Relaxed structures from a DFT study of one Re atom on free-standing monolayer h-BN with a 21.8° tilt boundary of pentagons and heptagons, with B-B bonds

They can include metastable forms and reference structures, such as a clean host or a free molecule. Learned potentials proposed many of the starting structures, and made any amorphous part.

A slab (B48N48Re, net moment 1 μB), relaxed in r2SCAN+rVV10:
97
Lattice="13.252 0 0 0 19.331 0 0 0 14" pbc="T T F"
N 3.404 9.663 5.064
N 10.028 9.663 5.057
B 4.265 8.559 5.219
B 10.891 8.559 5.2
N 12.265 8.95 5.243
N 5.64 10.38 5.229
N 12.265 10.38 5.227
B 4.268 10.772 5.169
B 10.892 10.771 5.176
N 5.638 8.951 5.26
B 2.009 9.668 5.322
B 8.635 9.666 5.325
B 0.031 11.351 5.447
N 3.777 12.067 5.372
N 10.4 12.061 5.402
N 3.772 7.274 5.472
N 10.398 7.274 5.45
B 0.029 7.986 5.491
B 6.655 7.985 5.5
N 1.439 8.308 5.501
N 8.065 8.306 5.498
N 1.442 11.032 5.452
N 8.067 11.027 5.472
B 6.658 11.35 5.454
B 2.351 12.195 5.522
B 2.347 7.149 5.615
B 8.972 7.148 5.602
B 8.976 12.188 5.561
N 6.165 12.728 5.632
N 12.789 12.727 5.637
B 4.754 13.077 5.646
B 11.373 6.269 5.737
N 6.159 6.612 5.714
N 12.787 6.612 5.704
B 11.375 13.07 5.681
B 4.746 6.266 5.754
N 1.883 13.534 5.789
N 1.877 5.815 5.91
N 8.501 5.816 5.899
N 8.507 13.52 5.854
B 0.469 13.804 5.868
B 7.096 13.8 5.895
B 0.465 5.54 5.962
B 7.089 5.539 5.962
N 4.275 14.396 5.958
N 10.894 14.378 6.028
B 2.841 14.6 6.021
B 9.454 4.752 6.141
N 4.264 4.952 6.085
N 10.89 4.957 6.071
B 9.46 14.583 6.113
B 2.829 4.749 6.155
N 0.001 15.142 6.171
N 6.629 15.141 6.187
B 5.225 15.457 6.224
B 5.214 3.886 6.325
B 11.84 3.896 6.316
N 6.619 4.198 6.257
N 13.248 4.199 6.257
B 11.842 15.441 6.287
N 2.366 15.91 6.374
B 0.948 16.19 6.423
B 0.93 3.146 6.549
B 7.553 3.144 6.539
N 2.35 3.439 6.51
N 8.974 3.444 6.495
N 8.98 15.884 6.494
B 7.562 16.187 6.513
N 4.764 16.794 6.534
N 4.749 2.547 6.624
N 11.373 2.561 6.614
N 11.373 16.748 6.663
B 3.339 16.925 6.709
N 0.473 17.546 6.72
B 5.663 1.405 6.798
B 12.278 1.428 6.799
N 0.444 1.792 6.847
N 7.071 1.79 6.829
B 3.323 2.412 6.795
B 9.945 2.422 6.783
B 9.956 16.897 6.817
N 7.08 17.538 6.821
B 5.673 17.927 6.765
N 5.122 0 6.925
B 12.295 17.879 6.942
N 11.733 0.031 6.965
B 10.288 0.006 7.191
B 1.444 0.831 7.182
B 8.063 0.827 7.158
N 2.843 1.165 7.239
N 9.46 1.18 7.224
N 2.868 18.143 7.226
B 1.456 18.474 7.197
B 8.072 18.496 7.167
B 3.685 19.321 7.171
N 9.471 18.15 7.253
Re 13.131 18.579 8.943

A slab (B48N48Re, net moment 1 μB), relaxed in r2SCAN+rVV10:
97
Lattice="13.252 0 0 0 19.331 0 0 0 14" pbc="T T F"
N 3.397 9.665 4.963
N 10.021 9.665 4.953
B 4.259 8.557 5.085
B 10.884 8.557 5.068
N 12.257 8.95 5.109
N 5.631 8.951 5.137
N 5.631 10.38 5.134
N 12.257 10.381 5.105
B 4.259 10.773 5.08
B 10.884 10.773 5.061
B 1.998 9.665 5.185
B 8.624 9.665 5.196
N 3.767 7.263 5.286
N 10.392 7.264 5.275
B 0.023 7.973 5.309
B 6.648 7.976 5.34
N 1.432 8.296 5.321
N 8.058 8.299 5.343
N 1.432 11.036 5.315
N 8.058 11.032 5.336
B 0.023 11.359 5.301
B 6.648 11.355 5.332
N 3.767 12.068 5.275
N 10.392 12.068 5.261
B 2.34 7.129 5.406
B 8.966 7.135 5.42
B 2.34 12.202 5.395
B 8.966 12.197 5.407
B 4.741 6.246 5.539
B 11.368 6.245 5.513
N 6.154 6.596 5.515
N 12.781 6.589 5.475
N 6.154 12.736 5.502
N 12.781 12.743 5.461
B 4.741 13.086 5.525
B 11.368 13.087 5.497
N 1.872 13.548 5.636
B 0.46 5.504 5.688
B 7.084 5.516 5.743
N 1.872 5.784 5.65
N 8.497 5.795 5.683
N 8.497 13.538 5.666
B 0.46 13.828 5.673
B 7.084 13.816 5.727
N 4.26 4.922 5.833
N 10.887 4.924 5.814
N 4.26 14.41 5.818
N 10.887 14.409 5.796
N 13.245 4.153 5.946
B 2.825 4.712 5.894
B 9.451 4.724 5.903
B 2.825 14.62 5.879
B 9.451 14.609 5.886
N 13.245 15.179 5.93
B 11.838 3.856 6.04
N 6.614 4.171 6.023
N 6.614 15.161 6.008
B 11.838 15.476 6.024
B 5.207 3.856 6.077
B 5.207 15.476 6.063
N 2.349 15.928 6.242
N 8.973 15.916 6.248
B 0.928 3.104 6.273
B 7.55 3.121 6.321
N 2.349 3.404 6.256
N 8.973 3.417 6.264
B 0.928 16.227 6.26
B 7.55 16.211 6.307
N 4.742 2.518 6.384
N 11.374 2.525 6.373
N 4.742 16.814 6.373
N 11.374 16.806 6.36
B 5.653 1.389 6.607
B 12.294 1.407 6.62
N 7.068 1.775 6.645
B 3.318 2.384 6.596
B 9.949 2.401 6.573
B 3.318 16.947 6.585
B 9.949 16.93 6.561
N 7.068 17.556 6.636
B 5.653 17.942 6.601
B 12.294 17.924 6.613
N 0.447 1.777 6.66
N 0.447 17.553 6.651
N 5.094 -0.001 6.776
N 11.747 -0.001 6.825
B 10.296 -0.001 7.037
B 8.065 0.828 7.006
B 8.065 18.5 7.002
B 3.655 -0.001 7.092
N 9.467 1.179 7.076
N 9.467 18.15 7.07
N 2.853 1.19 7.192
N 2.853 18.139 7.186
B 1.423 18.287 7.449
B 1.423 1.04 7.454
Re 0.684 19.325 9.047

A slab (B48N48Re, net moment 5 μB), relaxed in r2SCAN+rVV10:
97
Lattice="13.252 0 0 0 19.331 0 0 0 14" pbc="T T F"
Re 0.711 19.064 5.444
N 10.03 9.71 6.641
B 4.259 8.598 6.717
B 10.894 8.597 6.695
N 3.393 9.709 6.687
N 10.4 7.3 6.849
N 5.635 8.983 6.777
N 12.267 8.981 6.802
N 3.767 7.303 6.9
B 8.638 9.688 6.929
N 5.634 10.402 6.92
N 12.266 10.4 6.94
B 4.259 10.788 6.947
B 10.893 10.79 6.916
B 1.436 0.906 6.95
B 8.975 7.171 7.008
B 0.028 8.01 7.023
B 6.654 8.011 6.967
N 8.065 8.328 6.988
B 2.009 9.683 7.005
B 4.746 6.291 7.142
B 11.374 6.289 7.122
N 6.158 6.634 7.105
N 12.786 6.634 7.146
B 2.348 7.175 7.096
N 1.436 8.328 7.073
N 2.865 1.094 7.191
N 8.502 5.833 7.239
N 8.065 11.017 7.224
B 1.435 18.243 7.17
B 7.091 5.556 7.303
N 1.877 5.841 7.343
N 1.436 11.005 7.317
B 0.027 11.325 7.313
B 6.654 11.333 7.256
N 10.398 12.036 7.301
B 9.456 4.764 7.427
N 4.266 4.97 7.423
N 10.893 4.966 7.389
B 0.467 5.561 7.372
N 3.769 12.024 7.368
B 8.972 12.156 7.431
B 3.331 2.37 7.52
N 6.621 4.211 7.544
B 2.831 4.762 7.466
B 2.346 12.14 7.532
N 2.853 18.116 7.474
B 3.674 19.281 7.472
N 0.448 1.736 7.621
B 0.931 3.121 7.626
N 2.35 3.422 7.587
B 5.216 3.894 7.584
B 11.847 3.898 7.588
N 13.25 4.21 7.578
N 6.159 12.677 7.591
N 12.784 12.67 7.634
N 4.752 2.531 7.71
B 7.555 3.141 7.738
N 8.977 3.444 7.699
B 4.748 13.013 7.683
B 11.373 13.016 7.657
B 5.658 1.383 7.84
B 12.297 1.387 7.829
N 11.39 2.547 7.8
N 8.501 13.466 7.793
N 5.105 19.308 7.836
B 9.959 2.421 7.929
N 1.875 13.444 7.91
B 0.465 13.726 7.929
B 7.09 13.742 7.851
N 7.065 1.78 7.954
N 4.266 14.316 8.038
N 10.889 14.321 8
B 9.454 14.53 8.023
B 3.326 16.902 7.978
N 0.445 17.536 7.966
N 11.74 19.32 8.046
B 2.829 14.52 8.073
N 6.62 15.084 8.11
B 5.216 15.401 8.137
B 11.845 15.394 8.145
B 0.928 16.163 8.142
B 5.656 17.922 8.093
B 12.295 17.908 8.09
N 13.246 15.075 8.156
N 2.348 15.862 8.174
B 7.553 16.165 8.241
N 4.751 16.769 8.155
N 11.388 16.759 8.246
B 10.301 0.009 8.327
B 8.067 0.832 8.268
N 9.465 1.171 8.291
N 8.975 15.857 8.268
N 7.063 17.543 8.284
B 9.958 16.902 8.378
B 8.068 18.527 8.441
N 9.467 18.195 8.556

A slab (B48N48Re, net moment 1 μB), relaxed in r2SCAN+rVV10:
97
Lattice="13.252 0 0 0 19.331 0 0 0 14" pbc="T T F"
Re 0.255 0.434 5.856
N 3.399 9.656 5.919
N 10.026 9.656 5.906
B 10.891 8.55 6.047
B 4.262 10.766 6.022
B 10.888 10.762 6.044
B 4.263 8.554 6.083
N 5.636 8.946 6.115
N 12.264 8.943 6.098
N 5.636 10.374 6.078
N 12.262 10.371 6.097
B 2.007 9.661 6.193
B 8.633 9.656 6.179
N 3.77 12.058 6.237
N 10.4 7.266 6.296
N 8.065 8.299 6.349
N 1.437 11.022 6.329
N 8.061 11.016 6.338
B 0.026 11.339 6.329
B 6.652 11.341 6.316
N 10.394 12.048 6.289
B 8.974 7.139 6.45
N 3.772 7.275 6.363
B 0.028 7.982 6.367
B 6.655 7.982 6.359
N 1.438 8.307 6.388
B 2.345 12.182 6.401
B 8.969 12.173 6.443
B 2.347 7.153 6.523
N 6.157 12.718 6.505
N 12.782 12.711 6.537
B 4.745 13.066 6.52
B 11.375 6.263 6.599
N 6.161 6.612 6.59
N 12.788 6.611 6.584
B 11.368 13.051 6.585
N 8.504 5.81 6.747
B 4.749 6.272 6.655
N 1.874 13.516 6.685
N 8.498 13.503 6.746
B 7.094 5.538 6.829
B 0.462 13.784 6.773
B 7.087 13.785 6.78
N 4.263 14.383 6.841
N 10.894 4.951 6.925
B 0.467 5.549 6.884
N 1.88 5.829 6.855
N 10.886 14.355 6.947
B 2.828 14.584 6.909
B 9.459 4.742 6.982
N 4.27 4.967 7.022
B 9.45 14.561 7.018
N 6.625 4.201 7.135
B 2.837 4.774 7.125
N 6.617 15.126 7.076
N 13.243 15.119 7.088
B 5.214 15.443 7.104
B 5.222 3.9 7.242
B 11.84 3.884 7.173
N 0 4.212 7.192
B 11.835 15.413 7.2
N 8.98 3.432 7.323
N 2.348 15.895 7.253
B 0.928 16.177 7.334
N 11.373 2.544 7.397
B 7.562 3.139 7.387
N 8.968 15.862 7.393
B 7.549 16.171 7.4
N 4.75 16.785 7.396
B 12.309 1.388 7.513
N 2.361 3.478 7.528
N 11.367 16.734 7.55
B 3.322 16.92 7.529
B 9.959 2.402 7.58
N 4.759 2.563 7.552
B 0.939 3.191 7.561
N 0.439 17.527 7.645
B 5.663 17.921 7.618
B 5.669 1.41 7.671
N 7.077 1.785 7.671
B 9.938 16.879 7.702
N 7.067 17.526 7.689
B 12.262 17.882 7.699
N 5.12 -0.001 7.769
B 3.338 2.439 7.761
N 11.735 19.278 7.839
N 0.456 1.838 7.885
B 1.442 18.505 7.935
B 3.683 0.003 7.985
B 8.073 0.817 7.979
N 9.47 1.155 8.019
N 2.837 18.167 7.953
B 8.062 18.488 8.019
B 10.292 19.304 8.032
B 1.458 0.848 8.08
N 2.862 1.173 8.144
N 9.456 18.131 8.118

A slab (B48N48Re, net moment 3 μB), relaxed in r2SCAN+rVV10:
97
Lattice="13.252 0 0 0 19.331 0 0 0 14" pbc="T T F"
Re 0.26 0.424 5.855
N 3.399 9.662 5.922
N 10.026 9.662 5.913
B 10.89 8.554 6.036
B 4.262 10.77 6.043
B 4.262 8.557 6.068
N 5.635 8.949 6.108
N 12.263 8.947 6.093
N 5.635 10.378 6.094
N 12.261 10.375 6.115
B 10.888 10.766 6.069
B 2.006 9.663 6.197
B 8.633 9.659 6.186
N 3.771 7.274 6.331
N 10.399 7.266 6.267
B 0.028 7.982 6.349
B 6.654 7.982 6.342
N 8.065 8.3 6.337
B 6.651 11.341 6.345
N 10.394 12.048 6.334
N 3.769 12.059 6.278
B 8.974 7.139 6.424
N 1.437 8.307 6.373
N 1.437 11.022 6.353
N 8.061 11.017 6.364
B 0.026 11.339 6.359
B 2.345 12.182 6.442
B 2.347 7.151 6.493
B 8.969 12.173 6.486
B 4.748 6.27 6.619
B 11.374 6.261 6.564
N 6.16 6.61 6.559
N 12.788 6.609 6.551
N 6.156 12.716 6.55
N 12.782 12.709 6.584
B 11.368 13.049 6.636
B 4.745 13.064 6.57
N 8.504 5.807 6.712
N 1.874 13.513 6.739
B 0.466 5.546 6.847
B 7.093 5.535 6.795
N 1.879 5.826 6.817
N 8.498 13.5 6.799
B 0.462 13.781 6.827
B 7.086 13.782 6.832
B 9.458 4.739 6.944
N 10.893 4.947 6.885
N 4.263 14.379 6.899
N 4.269 4.964 6.982
N 10.885 14.352 7.004
B 2.828 14.58 6.967
B 11.839 3.881 7.138
N 6.624 4.198 7.101
B 2.836 4.771 7.086
B 9.449 14.558 7.073
N 6.617 15.122 7.13
N 13.243 15.115 7.144
B 5.221 3.897 7.208
N -0.001 4.209 7.156
B 5.213 15.44 7.158
N 8.979 3.429 7.289
B 11.835 15.41 7.253
N 2.348 15.891 7.31
N 11.373 2.542 7.371
B 7.561 3.138 7.358
N 8.967 15.86 7.445
B 0.928 16.174 7.386
B 7.548 16.169 7.448
N 4.75 16.783 7.442
B 12.308 1.387 7.501
N 4.758 2.562 7.529
B 0.939 3.191 7.532
N 2.361 3.477 7.495
B 9.959 2.402 7.554
N 11.367 16.734 7.593
B 3.322 16.919 7.576
B 5.662 17.922 7.649
B 5.669 1.411 7.662
N 7.076 1.786 7.655
B 3.337 2.441 7.74
B 9.938 16.88 7.744
N 0.439 17.528 7.685
N 7.066 17.527 7.724
B 12.262 17.884 7.728
N 5.119 0.002 7.78
N 11.734 19.282 7.847
N 0.455 1.841 7.869
B 3.682 0.008 7.997
B 8.072 0.822 7.974
N 9.47 1.16 8.007
N 2.836 18.172 7.983
B 1.441 18.509 7.959
B 8.062 18.493 8.039
B 10.292 19.309 8.039
B 1.457 0.855 8.079
N 2.862 1.181 8.14
N 9.456 18.137 8.145

A slab (B48N48Re, net moment 3 μB), relaxed in r2SCAN+rVV10:
97
Lattice="13.252 0 0 0 19.331 0 0 0 14" pbc="T T F"
N 10.014 9.646 5.129
N 3.418 9.637 5.188
B 10.888 10.752 5.231
B 10.873 8.538 5.273
N 12.252 8.924 5.289
N 12.263 10.354 5.253
B 4.291 10.746 5.272
B 4.264 8.536 5.406
B 2.016 9.649 5.408
N 5.659 10.354 5.385
N 3.816 12.051 5.412
N 5.636 8.929 5.465
B 8.634 9.652 5.465
N 1.456 11.016 5.462
B 0.041 11.321 5.452
N 10.409 12.042 5.492
B 2.382 12.177 5.505
N 10.37 7.268 5.581
B 0.015 7.982 5.62
N 1.429 8.302 5.64
N 8.085 11.015 5.646
B 6.678 11.329 5.615
N 12.805 12.694 5.636
N 3.756 7.262 5.691
B 6.644 7.966 5.708
N 8.052 8.299 5.673
B 8.996 12.177 5.721
B 11.394 13.043 5.749
B 4.798 13.06 5.705
N 1.922 13.524 5.7
B 2.33 7.145 5.83
B 8.948 7.14 5.781
N 6.204 12.715 5.766
B 0.501 13.767 5.802
N 6.131 6.599 5.949
N 12.762 6.631 5.922
B 2.902 14.586 5.932
B 4.719 6.254 6.003
B 11.343 6.298 5.962
N 4.336 14.39 5.964
N 8.462 5.822 6.135
N 8.542 13.51 6.061
B 7.131 13.79 6.068
N 0.032 15.089 6.103
B 7.05 5.526 6.21
N 1.855 5.833 6.207
N 10.925 14.341 6.166
N 2.438 15.899 6.223
B 0.438 5.588 6.288
B 9.5 14.573 6.333
B 5.269 15.459 6.298
B 1.018 16.121 6.254
N 4.228 4.948 6.373
N 10.844 5.032 6.412
N 6.678 15.142 6.353
B 11.897 15.366 6.429
N 6.566 4.185 6.523
B 2.798 4.761 6.495
B 9.41 4.786 6.459
B 5.158 3.868 6.614
N 4.794 16.8 6.604
N 13.21 4.3 6.729
B 7.611 16.183 6.736
B 3.354 16.921 6.702
N 0.554 17.391 6.654
B 7.502 3.143 6.832
B 11.793 4.035 6.803
N 9.046 15.883 6.774
N 4.68 2.523 6.934
N 2.318 3.473 6.939
N 8.914 3.49 6.857
B 5.687 17.924 6.944
N 7.116 17.535 7.045
B 5.611 1.385 7.064
N 7.027 1.774 7.091
B 0.893 3.259 7.079
N 11.474 16.611 7.068
B 3.249 2.382 7.165
N 11.296 2.771 7.25
B 10.042 16.876 7.192
N 5.072 19.307 7.158
B 9.88 2.513 7.26
B 8.039 0.821 7.424
B 12.59 17.488 7.386
N 2.835 18.07 7.366
B 8.122 18.484 7.422
B 3.613 19.273 7.419
N 0.39 1.984 7.546
B 1.391 18.165 7.543
N 2.754 1.109 7.609
N 9.406 1.226 7.603
B 12.204 1.722 7.594
N 9.548 18.158 7.609
B 10.291 0.094 7.764
B 1.321 0.913 7.88
N 11.69 0.403 7.954
Re 13.225 18.926 8.871

A slab (B48N48Re, net moment 3 μB), relaxed in r2SCAN+rVV10:
97
Lattice="13.252 0 0 0 19.331 0 0 0 14" pbc="T T F"
Re 13.111 0.007 5.087
B 1.449 18.137 5.824
B 12.557 17.372 5.85
N 0.657 16.944 5.986
N 11.702 0.447 6.347
B 1.296 0.981 6.274
N 2.843 18.094 6.26
N 9.545 18.204 6.35
B 10.299 0.129 6.432
N 11.472 16.542 6.387
B 10.041 16.869 6.518
B 3.595 19.306 6.526
N 2.726 1.137 6.57
B 8.123 18.522 6.568
N 9.419 1.238 6.732
N 5.054 -0.001 6.824
B 8.041 0.845 6.778
B 12.197 1.742 6.772
N 0.378 2.01 6.754
B 1.071 15.848 6.753
B 3.356 16.868 6.805
N 7.108 17.547 6.814
N 9.043 15.866 6.929
B 5.675 17.934 6.905
B 11.906 15.265 6.968
B 7.61 16.182 7.043
B 5.596 1.399 7.065
N 7.017 1.782 7.125
B 3.233 2.39 7.065
N 2.459 15.763 7.083
N 4.776 16.782 7.089
B 9.883 2.503 7.151
N 11.294 2.76 7.197
B 0.886 3.272 7.247
N 0.053 14.934 7.169
N 4.669 2.534 7.26
N 2.31 3.48 7.347
B 9.499 14.549 7.343
N 10.931 14.295 7.408
N 6.676 15.146 7.438
B 5.263 15.455 7.447
B 7.492 3.14 7.46
N 8.908 3.476 7.531
B 5.149 3.878 7.611
B 11.788 4.027 7.617
N 13.205 4.296 7.649
N 6.557 4.194 7.729
N 8.54 13.513 7.713
B 0.508 13.705 7.75
B 2.909 14.539 7.652
B 2.794 4.774 7.769
B 7.131 13.801 7.755
N 4.336 14.39 7.804
B 9.403 4.78 7.912
N 4.224 4.964 7.859
B 11.399 13.035 7.938
N 10.837 5.026 7.992
B 7.044 5.54 8.036
B 0.434 5.598 8.034
N 1.926 13.499 7.952
N 1.852 5.848 8.058
B 8.995 12.196 8.112
N 6.207 12.745 8.136
N 12.806 12.685 8.088
N 8.454 5.834 8.159
B 4.716 6.281 8.194
N 6.127 6.627 8.237
B 4.799 13.088 8.177
N 8.081 11.046 8.294
B 6.677 11.366 8.349
N 10.412 12.068 8.308
B 11.336 6.315 8.37
N 12.758 6.65 8.378
B 2.329 7.176 8.368
B 6.641 8.003 8.43
B 0.04 11.346 8.441
B 2.384 12.2 8.357
B 8.941 7.168 8.454
N 3.756 7.301 8.481
N 1.426 8.337 8.512
N 8.05 8.335 8.463
N 1.457 11.048 8.491
N 3.814 12.099 8.536
B 0.012 8.018 8.575
N 5.634 8.978 8.627
B 8.631 9.699 8.574
N 10.36 7.307 8.685
B 4.264 8.588 8.714
B 2.017 9.693 8.66
N 5.66 10.407 8.657
N 12.26 10.406 8.729
B 10.887 10.808 8.7
N 12.248 8.981 8.845
B 4.291 10.803 8.758
B 10.866 8.6 8.886
N 3.418 9.697 8.896
N 10.011 9.72 8.913

A slab (B48N48Re, net moment 1 μB), relaxed in r2SCAN+rVV10:
97
Lattice="13.252 0 0 0 19.331 0 0 0 14" pbc="T T F"
Re 1.873 0.027 5.926
N 3.408 9.667 5.918
N 10.035 9.667 5.911
B 4.271 10.776 6.032
B 10.899 10.775 6.028
B 4.271 8.562 6.062
B 10.898 8.562 6.055
N 5.644 8.955 6.104
N 12.271 8.954 6.1
N 5.644 10.383 6.085
N 12.271 10.384 6.083
B 2.014 9.67 6.179
B 8.641 9.67 6.172
N 3.78 12.067 6.25
N 10.406 12.066 6.245
N 3.78 7.276 6.31
N 10.407 7.276 6.301
B 0.036 7.988 6.343
B 6.662 7.989 6.343
N 8.072 8.31 6.345
N 1.446 11.033 6.319
N 8.072 11.032 6.315
B 0.036 11.355 6.306
B 6.662 11.354 6.305
N 1.446 8.31 6.351
B 2.354 12.194 6.401
B 8.981 12.193 6.397
B 2.354 7.151 6.458
B 8.981 7.152 6.451
N 6.167 12.731 6.492
N 12.794 12.733 6.49
B 4.755 13.078 6.522
B 11.381 13.077 6.518
B 4.755 6.269 6.593
B 11.381 6.269 6.586
N 6.167 6.616 6.555
N 12.794 6.614 6.552
N 8.511 5.82 6.748
N 1.885 13.531 6.678
N 8.511 13.528 6.677
B 0.473 13.808 6.733
B 7.099 13.804 6.736
B 0.473 5.54 6.806
B 7.099 5.544 6.808
N 1.885 5.818 6.753
N 4.274 14.395 6.844
N 10.9 14.393 6.84
N 4.274 4.955 6.927
N 10.9 4.956 6.919
B 2.838 14.597 6.917
B 9.465 14.594 6.915
B 2.838 4.753 6.998
B 9.465 4.755 6.992
N 6.631 15.144 7.031
N 0.004 15.15 7.022
N 0.004 4.199 7.098
N 6.631 4.205 7.106
B 5.226 15.455 7.093
B 11.849 15.457 7.088
B 5.226 3.893 7.167
B 11.849 3.891 7.16
N 8.985 3.449 7.349
N 2.359 15.904 7.277
N 8.985 15.899 7.276
B 0.934 16.204 7.321
B 7.566 16.195 7.326
B 0.934 3.142 7.388
B 7.566 3.151 7.391
N 2.359 3.444 7.354
N 4.764 16.794 7.403
N 11.382 16.79 7.402
N 4.764 2.552 7.462
N 11.382 2.554 7.459
B 5.681 1.411 7.638
B 12.288 1.413 7.643
B 3.338 2.422 7.625
B 9.957 2.423 7.631
B 3.339 16.921 7.566
B 9.957 16.92 7.574
N 0.444 17.547 7.645
N 7.085 17.543 7.636
B 5.681 17.931 7.605
B 12.288 17.929 7.61
N 0.444 1.794 7.688
N 7.085 1.798 7.68
N 5.145 0.004 7.76
N 11.742 0.004 7.766
B 3.705 0.002 7.978
B 10.304 0.002 7.994
B 8.078 0.831 7.998
N 2.859 18.164 8.027
N 9.474 18.155 8.033
B 8.078 18.503 7.975
B 1.429 0.807 8.089
N 2.859 1.169 8.059
N 9.475 1.178 8.067
B 1.429 18.524 8.069

A slab (B48N48Re, net moment 1 μB), relaxed in r2SCAN+rVV10:
97
Lattice="13.252 0 0 0 19.331 0 0 0 14" pbc="T T F"
N 3.403 9.665 5.912
N 10.03 9.664 5.906
Re 0.248 18.946 5.851
B 4.266 8.558 6.046
B 4.267 10.771 6.046
B 10.894 10.774 6.015
B 10.892 8.562 6.075
N 5.639 8.95 6.091
N 12.265 8.954 6.115
N 5.64 10.379 6.09
N 12.267 10.382 6.076
B 2.011 9.665 6.187
B 8.637 9.67 6.178
N 10.403 12.065 6.234
N 3.774 7.272 6.293
N 8.069 11.03 6.316
B 0.032 11.348 6.324
B 6.658 11.348 6.317
N 3.775 12.057 6.296
N 10.398 7.283 6.352
B 0.03 7.991 6.367
B 6.656 7.989 6.352
N 1.441 8.308 6.358
N 8.065 8.313 6.369
N 1.441 11.023 6.351
B 8.978 12.192 6.392
B 2.349 7.149 6.456
B 8.973 7.159 6.502
B 2.351 12.18 6.46
N 6.164 12.721 6.523
N 12.792 12.723 6.516
B 11.378 13.071 6.526
B 4.749 6.268 6.589
N 6.161 6.615 6.567
N 12.786 6.623 6.604
B 4.752 13.062 6.58
B 11.372 6.284 6.659
N 8.508 13.526 6.674
N 1.878 5.82 6.761
N 8.502 5.832 6.822
N 1.883 13.507 6.777
B 0.47 13.787 6.808
B 7.097 13.797 6.756
N 10.897 14.385 6.845
N 4.267 4.954 6.923
B 0.466 5.552 6.85
B 7.09 5.55 6.853
N 4.273 14.369 6.94
B 9.462 14.594 6.905
B 2.832 4.753 6.991
N 10.889 4.982 7.031
B 2.84 14.562 7.044
B 9.453 4.776 7.099
N 0.003 15.123 7.117
N 6.629 15.135 7.062
B 11.843 15.451 7.102
B 5.217 3.893 7.179
N 6.621 4.211 7.152
N 13.247 4.218 7.17
B 5.225 15.435 7.17
N 2.352 3.442 7.335
B 11.839 3.923 7.278
N 8.983 15.903 7.252
B 7.565 16.194 7.324
N 11.377 16.789 7.344
B 0.932 3.159 7.408
N 4.754 2.549 7.459
B 7.552 3.162 7.467
N 8.971 3.472 7.469
N 2.365 15.856 7.455
B 0.943 16.14 7.495
N 4.762 16.769 7.497
B 9.963 16.929 7.525
B 12.312 17.943 7.483
B 3.326 2.413 7.595
N 11.371 2.597 7.612
N 7.08 17.544 7.629
B 5.673 17.919 7.641
B 5.667 1.408 7.655
B 12.266 1.447 7.738
N 0.444 1.803 7.699
N 7.07 1.803 7.734
B 3.341 16.89 7.707
N 11.738 0.047 7.842
B 9.942 2.45 7.761
N 0.46 17.488 7.843
N 5.124 19.327 7.774
B 10.295 0.018 8.031
B 1.446 0.82 7.967
B 8.066 0.834 8.04
N 2.841 1.157 7.996
N 9.474 18.167 7.986
B 8.076 18.506 7.957
B 3.687 19.32 7.993
N 9.46 1.189 8.149
N 2.865 18.146 8.118
B 1.461 18.473 8.063

A slab (B48N48Re, net moment 3 μB), relaxed in r2SCAN+rVV10:
97
Lattice="13.252 0 0 0 19.331 0 0 0 14" pbc="T T F"
N 3.408 9.674 5.619
N 10.022 9.683 5.587
B 10.878 8.569 5.729
B 4.262 8.562 5.767
N 5.637 8.953 5.825
N 12.258 8.952 5.776
N 5.654 10.385 5.837
N 12.272 10.38 5.823
B 4.279 10.777 5.794
B 10.898 10.776 5.801
B 2.023 9.664 5.946
B 8.641 9.678 5.938
N 3.758 7.282 6.053
N 10.372 7.302 6.06
B 0.018 8.017 6.128
B 6.643 7.997 6.114
N 1.433 8.324 6.127
N 8.052 8.33 6.123
N 3.8 12.046 6.135
N 1.459 10.993 6.197
N 8.083 11.024 6.179
B 0.044 11.295 6.219
B 6.674 11.337 6.158
N 10.42 12.031 6.195
B 2.337 7.173 6.267
B 8.95 7.18 6.271
B 4.725 6.285 6.396
N 6.136 6.63 6.359
B 2.384 12.128 6.396
B 8.998 12.167 6.367
N 6.198 12.703 6.427
B 11.338 6.364 6.531
N 12.76 6.686 6.468
B 4.787 13.026 6.499
N 12.812 12.614 6.623
B 7.054 5.577 6.702
N 1.859 5.88 6.685
N 8.464 5.88 6.682
B 11.398 12.958 6.672
Re 13.108 19.16 6.743
N 4.237 4.987 6.796
B 0.442 5.661 6.847
N 8.539 13.481 6.754
B 7.129 13.764 6.763
B 2.807 4.813 6.942
N 1.932 13.378 6.929
N 6.574 4.242 7.035
N 4.328 14.298 6.97
B 5.17 3.914 7.07
B 9.404 4.873 7.1
N 10.837 5.14 7.085
B 0.512 13.596 7.087
B 9.495 14.516 7.111
N 6.672 15.104 7.088
N 10.918 14.214 7.175
B 2.909 14.422 7.221
B 5.264 15.385 7.21
N 4.696 2.563 7.361
B 7.5 3.211 7.412
N 2.323 3.527 7.365
N 13.211 4.404 7.358
N 9.036 15.862 7.403
B 7.608 16.174 7.354
B 5.618 1.415 7.529
B 3.26 2.425 7.5
N 8.905 3.584 7.525
B 11.788 4.157 7.505
N 4.79 16.723 7.533
N 7.026 1.83 7.629
B 0.901 3.34 7.57
B 11.889 15.186 7.592
N 7.118 17.549 7.555
B 5.681 17.909 7.57
N 5.077 19.317 7.614
B 1.313 0.923 7.679
N 2.747 1.122 7.73
N 0.049 14.828 7.658
B 10.035 16.886 7.678
B 3.603 19.288 7.723
N 2.462 15.654 7.775
N 11.442 16.549 7.792
B 3.362 16.803 7.764
B 12.572 17.437 7.818
B 1.357 18.18 7.817
N 9.561 18.225 7.849
B 8.131 18.535 7.788
B 8.048 0.873 7.914
N 0.389 2.029 7.906
B 9.873 2.606 7.927
N 2.808 18.103 7.863
B 10.302 0.146 8.034
N 11.704 0.436 7.988
B 12.197 1.796 8.031
N 11.289 2.9 7.972
B 1.047 15.811 8.03
N 9.408 1.282 8.15
N 0.578 17.097 8.413
